Relaxed crystal structures

ZnNi7Ge12O32 (Cm), relaxed in r2SCAN+U:
{"group": "Cm", "cell": {"a": 9.796, "b": 11.408, "c": 10.164, "beta": 110.34}, "sites": [["Zn", "2a", 0, 0, 0], ["Ni", "2a", 0.1351, 0, 0.4158], ["Ni", "2a", 0.4886, 0, 0.9948], ["Ni", "2a", 0.6375, 0, 0.4166], ["Ni", "4b", 0.2322, 0.25, 0.4941], ["Ni", "4b", 0.3777, 0.2501, 0.9138], ["Ge", "2a", 0.3051, 0, 0.7051], ["Ge", "2a", 0.8056, 0, 0.7065], ["Ge", "4b", 0.0542, 0.1297, 0.7029], ["Ge", "4b", 0.0547, 0.3705, 0.703], ["Ge", "4b", 0.0627, 0.2495, 0.204], ["Ge", "4b", 0.3121, 0.3797, 0.205], ["Ge", "4b", 0.3158, 0.1208, 0.2086], ["O", "2a", 0.1767, 0, 0.8036], ["O", "2a", 0.2069, 0, 0.1016], ["O", "2a", 0.4258, 0, 0.3141], ["O", "2a", 0.4306, 0, 0.6033], ["O", "2a", 0.6758, 0, 0.8029], ["O", "2a", 0.7007, 0, 0.0992], ["O", "2a", 0.9235, 0, 0.3104], ["O", "2a", 0.931, 0, 0.6035], ["O", "4b", 0.1655, 0.2499, 0.8095], ["O", "4b", 0.1751, 0.1134, 0.5891], ["O", "4b", 0.1755, 0.3866, 0.5893], ["O", "4b", 0.1912, 0.2492, 0.1061], ["O", "4b", 0.1926, 0.1361, 0.32], ["O", "4b", 0.1927, 0.3631, 0.32], ["O", "4b", 0.4306, 0.3631, 0.0886], ["O", "4b", 0.4328, 0.1366, 0.091], ["O", "4b", 0.4354, 0.1135, 0.8192], ["O", "4b", 0.435, 0.3865, 0.8187], ["O", "4b", 0.4373, 0.2507, 0.3061], ["O", "4b", 0.4439, 0.2498, 0.5972]]}

PbNi7Ge12O32 (Cm), relaxed in r2SCAN+U:
{"group": "Cm", "cell": {"a": 9.827, "b": 11.48, "c": 10.256, "beta": 107.78}, "sites": [["Pb", "2a", 0, 0, 0], ["Ni", "2a", 0.1121, 0, 0.428], ["Ni", "2a", 0.4801, 0, 0.0123], ["Ni", "2a", 0.6205, 0, 0.4286], ["Ni", "4b", 0.1978, 0.2495, 0.5011], ["Ni", "4b", 0.3264, 0.2476, 0.9172], ["Ge", "2a", 0.2649, 0, 0.7176], ["Ge", "2a", 0.7607, 0, 0.706], ["Ge", "4b", 0.0073, 0.132, 0.6971], ["Ge", "4b", 0.012, 0.3709, 0.7059], ["Ge", "4b", 0.0483, 0.2505, 0.2148], ["Ge", "4b", 0.2967, 0.379, 0.2204], ["Ge", "4b", 0.3131, 0.1209, 0.2373], ["O", "2a", 0.1224, 0, 0.8018], ["O", "2a", 0.2243, 0, 0.1322], ["O", "2a", 0.3914, 0, 0.6143], ["O", "2a", 0.4151, 0, 0.3435], ["O", "2a", 0.6287, 0, 0.804], ["O", "2a", 0.6904, 0, 0.1151], ["O", "2a", 0.8903, 0, 0.6027], ["O", "2a", 0.9061, 0, 0.3182], ["O", "4b", 0.1169, 0.2489, 0.8098], ["O", "4b", 0.1358, 0.3872, 0.5929], ["O", "4b", 0.1399, 0.1129, 0.5969], ["O", "4b", 0.1723, 0.1358, 0.3327], ["O", "4b", 0.1758, 0.3623, 0.3325], ["O", "4b", 0.1855, 0.2454, 0.126], ["O", "4b", 0.3762, 0.3772, 0.8013], ["O", "4b", 0.3901, 0.1131, 0.8262], ["O", "4b", 0.4068, 0.2456, 0.5972], ["O", "4b", 0.4106, 0.3522, 0.1045], ["O", "4b", 0.4247, 0.2501, 0.3239], ["O", "4b", 0.4286, 0.1343, 0.1117]]}

SrNi7Ge12O32 (Cm), relaxed in r2SCAN+U:
{"group": "Cm", "cell": {"a": 9.809, "b": 11.469, "c": 10.216, "beta": 107.51}, "sites": [["Sr", "2a", 0, 0, 0], ["Ni", "2a", 0.11, 0, 0.434], ["Ni", "2a", 0.4797, 0, 0.0185], ["Ni", "2a", 0.6192, 0, 0.4342], ["Ni", "4b", 0.1951, 0.2494, 0.5066], ["Ni", "4b", 0.3236, 0.2481, 0.9255], ["Ge", "2a", 0.2617, 0, 0.7249], ["Ge", "2a", 0.7577, 0, 0.7127], ["Ge", "4b", 0.0041, 0.1322, 0.7036], ["Ge", "4b", 0.0089, 0.3709, 0.7127], ["Ge", "4b", 0.0467, 0.2499, 0.22], ["Ge", "4b", 0.2963, 0.3789, 0.2257], ["Ge", "4b", 0.3116, 0.1202, 0.243], ["O", "2a", 0.119, 0, 0.8106], ["O", "2a", 0.2218, 0, 0.1385], ["O", "2a", 0.3889, 0, 0.6209], ["O", "2a", 0.414, 0, 0.35], ["O", "2a", 0.6254, 0, 0.8114], ["O", "2a", 0.6899, 0, 0.1202], ["O", "2a", 0.8879, 0, 0.6093], ["O", "2a", 0.9043, 0, 0.325], ["O", "4b", 0.1137, 0.2489, 0.8169], ["O", "4b", 0.1338, 0.387, 0.5999], ["O", "4b", 0.1373, 0.1127, 0.6041], ["O", "4b", 0.171, 0.136, 0.3395], ["O", "4b", 0.1741, 0.3622, 0.3377], ["O", "4b", 0.1845, 0.2448, 0.1308], ["O", "4b", 0.3748, 0.3788, 0.8107], ["O", "4b", 0.3864, 0.1133, 0.8328], ["O", "4b", 0.4037, 0.2458, 0.604], ["O", "4b", 0.411, 0.3532, 0.1101], ["O", "4b", 0.4228, 0.2501, 0.3298], ["O", "4b", 0.4275, 0.1343, 0.1172]]}

PbMg7Ge8O24 (R3), no spin, relaxed in r2SCAN+U:
{"group": "R3", "cell": {"a": 10.022, "c": 14.009}, "sites": [["Pb", "3a", 0, 0, 0.3756], ["Mg", "9b", 0.4979, 0, 0.3619], ["Mg", "3a", 0, 0, 0.6421], ["Mg", "9b", 0.4974, -0.0057, 0.6405], ["Ge", "3a", 0, 0, 0.1506], ["Ge", "9b", 0.5031, 0.0062, 0.1569], ["Ge", "3a", 0, 0, 0.8454], ["Ge", "9b", 0.496, -0.0034, 0.8455], ["O", "9b", 0.839, 0.9933, 0.2355], ["O", "9b", 0.3423, 0.9875, 0.2476], ["O", "9b", 0.8419, 0.4857, 0.2441], ["O", "9b", 0.3409, 0.4901, 0.2388], ["O", "9b", 0.1532, 0.0098, 0.7589], ["O", "9b", 0.6616, 0.0191, 0.7539], ["O", "9b", 0.1628, 0.5168, 0.7546], ["O", "9b", 0.6585, 0.5454, 0.7571]]}

Mg7SnGe8O24 (R3), no spin, relaxed in r2SCAN+U:
{"group": "R3", "cell": {"a": 10.004, "c": 13.985}, "sites": [["Sn", "3a", 0, 0, 0.3723], ["Mg", "9b", 0.4985, -0.0004, 0.3613], ["Mg", "3a", 0, 0, 0.6417], ["Mg", "9b", 0.4977, -0.0049, 0.6406], ["Ge", "3a", 0, 0, 0.1504], ["Ge", "9b", 0.503, 0.0055, 0.1567], ["Ge", "3a", 0, 0, 0.8454], ["Ge", "9b", 0.497, -0.0026, 0.8456], ["O", "9b", 0.8396, 0.9928, 0.2363], ["O", "9b", 0.342, 0.9873, 0.247], ["O", "9b", 0.8417, 0.4858, 0.2441], ["O", "9b", 0.3414, 0.4892, 0.2402], ["O", "9b", 0.1541, 0.0103, 0.7585], ["O", "9b", 0.6611, 0.0182, 0.7544], ["O", "9b", 0.1617, 0.5158, 0.7547], ["O", "9b", 0.6585, 0.5394, 0.7572]]}

Mg7Ge9O24 (R3), no spin, relaxed in r2SCAN+U:
{"group": "R3", "cell": {"a": 9.941, "c": 13.956}, "sites": [["Ge", "3a", 0, 0, 0.375], ["Mg", "9b", 0.5001, 0, 0.3673], ["Mg", "3a", 0, 0, 0.6492], ["Mg", "9b", 0.4997, -0.0009, 0.648], ["Ge", "3a", 0, 0, 0.1585], ["Ge", "9b", 0.5021, 0.0036, 0.1637], ["Ge", "3a", 0, 0, 0.853], ["Ge", "9b", 0.4993, -0.0013, 0.8525], ["O", "9b", 0.8396, 0.9931, 0.2428], ["O", "9b", 0.3408, 0.9868, 0.2527], ["O", "9b", 0.8418, 0.4866, 0.2512], ["O", "9b", 0.3421, 0.4884, 0.2494], ["O", "9b", 0.1561, 0.011, 0.7651], ["O", "9b", 0.6612, 0.0181, 0.7616], ["O", "9b", 0.1586, 0.5139, 0.7612], ["O", "9b", 0.6585, 0.5244, 0.7656]]}

MgNi7Ge12O32 (Cm), relaxed in r2SCAN+U:
{"group": "Cm", "cell": {"a": 9.786, "b": 11.406, "c": 10.173, "beta": 110.34}, "sites": [["Mg", "2a", 0, 0, 0], ["Ni", "2a", 0.139, 0, 0.4204], ["Ni", "2a", 0.4927, 0, 0.9997], ["Ni", "2a", 0.6412, 0, 0.4203], ["Ni", "4b", 0.2371, 0.2499, 0.4984], ["Ni", "4b", 0.3832, 0.25, 0.9189], ["Ge", "2a", 0.3103, 0, 0.71], ["Ge", "2a", 0.8103, 0, 0.7091], ["Ge", "4b", 0.0593, 0.1298, 0.7077], ["Ge", "4b", 0.0601, 0.3705, 0.7081], ["Ge", "4b", 0.0662, 0.2495, 0.2086], ["Ge", "4b", 0.3163, 0.3795, 0.2095], ["Ge", "4b", 0.3189, 0.1203, 0.2128], ["O", "2a", 0.1818, 0, 0.8086], ["O", "2a", 0.2083, 0, 0.1073], ["O", "2a", 0.4296, 0, 0.3187], ["O", "2a", 0.4364, 0, 0.6088], ["O", "2a", 0.6824, 0, 0.8081], ["O", "2a", 0.705, 0, 0.1035], ["O", "2a", 0.9272, 0, 0.3152], ["O", "2a", 0.9363, 0, 0.6078], ["O", "4b", 0.1709, 0.2499, 0.8143], ["O", "4b", 0.1803, 0.1134, 0.5942], ["O", "4b", 0.1804, 0.3865, 0.5937], ["O", "4b", 0.1946, 0.2492, 0.1105], ["O", "4b", 0.1965, 0.3632, 0.3243], ["O", "4b", 0.1967, 0.1364, 0.3253], ["O", "4b", 0.4354, 0.3636, 0.0938], ["O", "4b", 0.4363, 0.1365, 0.0953], ["O", "4b", 0.4408, 0.1135, 0.8241], ["O", "4b", 0.4408, 0.2504, 0.3105], ["O", "4b", 0.4405, 0.387, 0.8236], ["O", "4b", 0.449, 0.2497, 0.6021]]}

Ni7SnGe12O32 (Cm), relaxed in r2SCAN+U:
{"group": "Cm", "cell": {"a": 9.816, "b": 11.465, "c": 10.265, "beta": 108.13}, "sites": [["Ni", "2a", 0, 0, 0], ["Ni", "2a", 0.1417, 0, 0.4184], ["Ni", "2a", 0.5064, 0, 0.0002], ["Ni", "4b", 0.2892, 0.248, 0.5116], ["Ni", "4b", 0.42, 0.2498, 0.9268], ["Sn", "2a", 0.6222, 0, 0.4253], ["Ge", "2a", 0.3522, 0, 0.7113], ["Ge", "2a", 0.8557, 0, 0.7218], ["Ge", "4b", 0.0719, 0.2492, 0.2137], ["Ge", "4b", 0.1047, 0.1291, 0.7224], ["Ge", "4b", 0.1091, 0.3683, 0.7298], ["Ge", "4b", 0.3097, 0.1214, 0.1936], ["Ge", "4b", 0.3233, 0.3795, 0.2079], ["O", "2a", 0.206, 0, 0.0898], ["O", "2a", 0.2263, 0, 0.8147], ["O", "2a", 0.4064, 0, 0.2971], ["O", "2a", 0.4932, 0, 0.6256], ["O", "2a", 0.7139, 0, 0.1087], ["O", "2a", 0.7268, 0, 0.8249], ["O", "2a", 0.9306, 0, 0.3138], ["O", "2a", 0.9876, 0, 0.6244], ["O", "4b", 0.1955, 0.1352, 0.3195], ["O", "4b", 0.1961, 0.2503, 0.1063], ["O", "4b", 0.2059, 0.3566, 0.3235], ["O", "4b", 0.2105, 0.2459, 0.8309], ["O", "4b", 0.2257, 0.113, 0.6019], ["O", "4b", 0.2399, 0.3773, 0.6262], ["O", "4b", 0.4355, 0.2468, 0.3034], ["O", "4b", 0.445, 0.3628, 0.0968], ["O", "4b", 0.447, 0.1365, 0.0956], ["O", "4b", 0.4777, 0.1131, 0.8315], ["O", "4b", 0.482, 0.3873, 0.8357], ["O", "4b", 0.499, 0.2491, 0.6182]]}

CdNi7Ge12O32 (Cm), relaxed in r2SCAN+U:
{"group": "Cm", "cell": {"a": 9.803, "b": 11.444, "c": 10.192, "beta": 109.06}, "sites": [["Cd", "2a", 0, 0, 0], ["Ni", "2a", 0.1237, 0, 0.4265], ["Ni", "2a", 0.4842, 0, 0.0073], ["Ni", "2a", 0.6292, 0, 0.4265], ["Ni", "4b", 0.2141, 0.2497, 0.5018], ["Ni", "4b", 0.3518, 0.2481, 0.9221], ["Ge", "2a", 0.2841, 0, 0.7168], ["Ge", "2a", 0.7818, 0, 0.71], ["Ge", "4b", 0.0301, 0.1309, 0.7049], ["Ge", "4b", 0.0325, 0.3707, 0.709], ["Ge", "4b", 0.0556, 0.2497, 0.2135], ["Ge", "4b", 0.3047, 0.3793, 0.2168], ["Ge", "4b", 0.3145, 0.1208, 0.2274], ["O", "2a", 0.1475, 0, 0.8089], ["O", "2a", 0.2166, 0, 0.1209], ["O", "2a", 0.4099, 0, 0.6134], ["O", "2a", 0.4209, 0, 0.3331], ["O", "2a", 0.6513, 0, 0.8078], ["O", "2a", 0.6956, 0, 0.1113], ["O", "2a", 0.9096, 0, 0.6074], ["O", "2a", 0.9148, 0, 0.3187], ["O", "4b", 0.1406, 0.2495, 0.8145], ["O", "4b", 0.1549, 0.3867, 0.5954], ["O", "4b", 0.157, 0.113, 0.5983], ["O", "4b", 0.1824, 0.1358, 0.331], ["O", "4b", 0.1842, 0.3626, 0.3304], ["O", "4b", 0.1889, 0.2471, 0.1206], ["O", "4b", 0.4048, 0.382, 0.815], ["O", "4b", 0.4122, 0.1131, 0.8276], ["O", "4b", 0.4206, 0.357, 0.1006], ["O", "4b", 0.4243, 0.2479, 0.602], ["O", "4b", 0.4305, 0.1356, 0.1052], ["O", "4b", 0.4312, 0.2503, 0.3197]]}

CaNi7Ge12O32 (Cm), relaxed in r2SCAN+U:
{"group": "Cm", "cell": {"a": 9.786, "b": 11.443, "c": 10.173, "beta": 108.07}, "sites": [["Ca", "2a", 0, 0, 0], ["Ni", "2a", 0.1158, 0, 0.4345], ["Ni", "2a", 0.4814, 0, 0.0161], ["Ni", "2a", 0.6229, 0, 0.4339], ["Ni", "4b", 0.2022, 0.2496, 0.5076], ["Ni", "4b", 0.3351, 0.2488, 0.9285], ["Ge", "2a", 0.2699, 0, 0.7259], ["Ge", "2a", 0.7671, 0, 0.7157], ["Ge", "4b", 0.0141, 0.1317, 0.7085], ["Ge", "4b", 0.0178, 0.3709, 0.7146], ["Ge", "4b", 0.0504, 0.2494, 0.2198], ["Ge", "4b", 0.3006, 0.3793, 0.2249], ["Ge", "4b", 0.3114, 0.1203, 0.2381], ["O", "2a", 0.1292, 0, 0.8161], ["O", "2a", 0.2144, 0, 0.1334], ["O", "2a", 0.3966, 0, 0.621], ["O", "2a", 0.4163, 0, 0.3442], ["O", "2a", 0.6352, 0, 0.8139], ["O", "2a", 0.6924, 0, 0.1192], ["O", "2a", 0.8963, 0, 0.6123], ["O", "2a", 0.9084, 0, 0.3269], ["O", "4b", 0.1242, 0.2494, 0.8199], ["O", "4b", 0.1422, 0.3868, 0.6017], ["O", "4b", 0.1449, 0.1126, 0.606], ["O", "4b", 0.176, 0.1363, 0.3396], ["O", "4b", 0.1775, 0.3624, 0.3372], ["O", "4b", 0.1868, 0.2464, 0.1287], ["O", "4b", 0.3878, 0.3812, 0.8183], ["O", "4b", 0.3963, 0.1133, 0.8345], ["O", "4b", 0.4113, 0.2469, 0.6068], ["O", "4b", 0.4182, 0.3579, 0.1089], ["O", "4b", 0.4258, 0.2504, 0.3279], ["O", "4b", 0.4273, 0.1355, 0.1139]]}
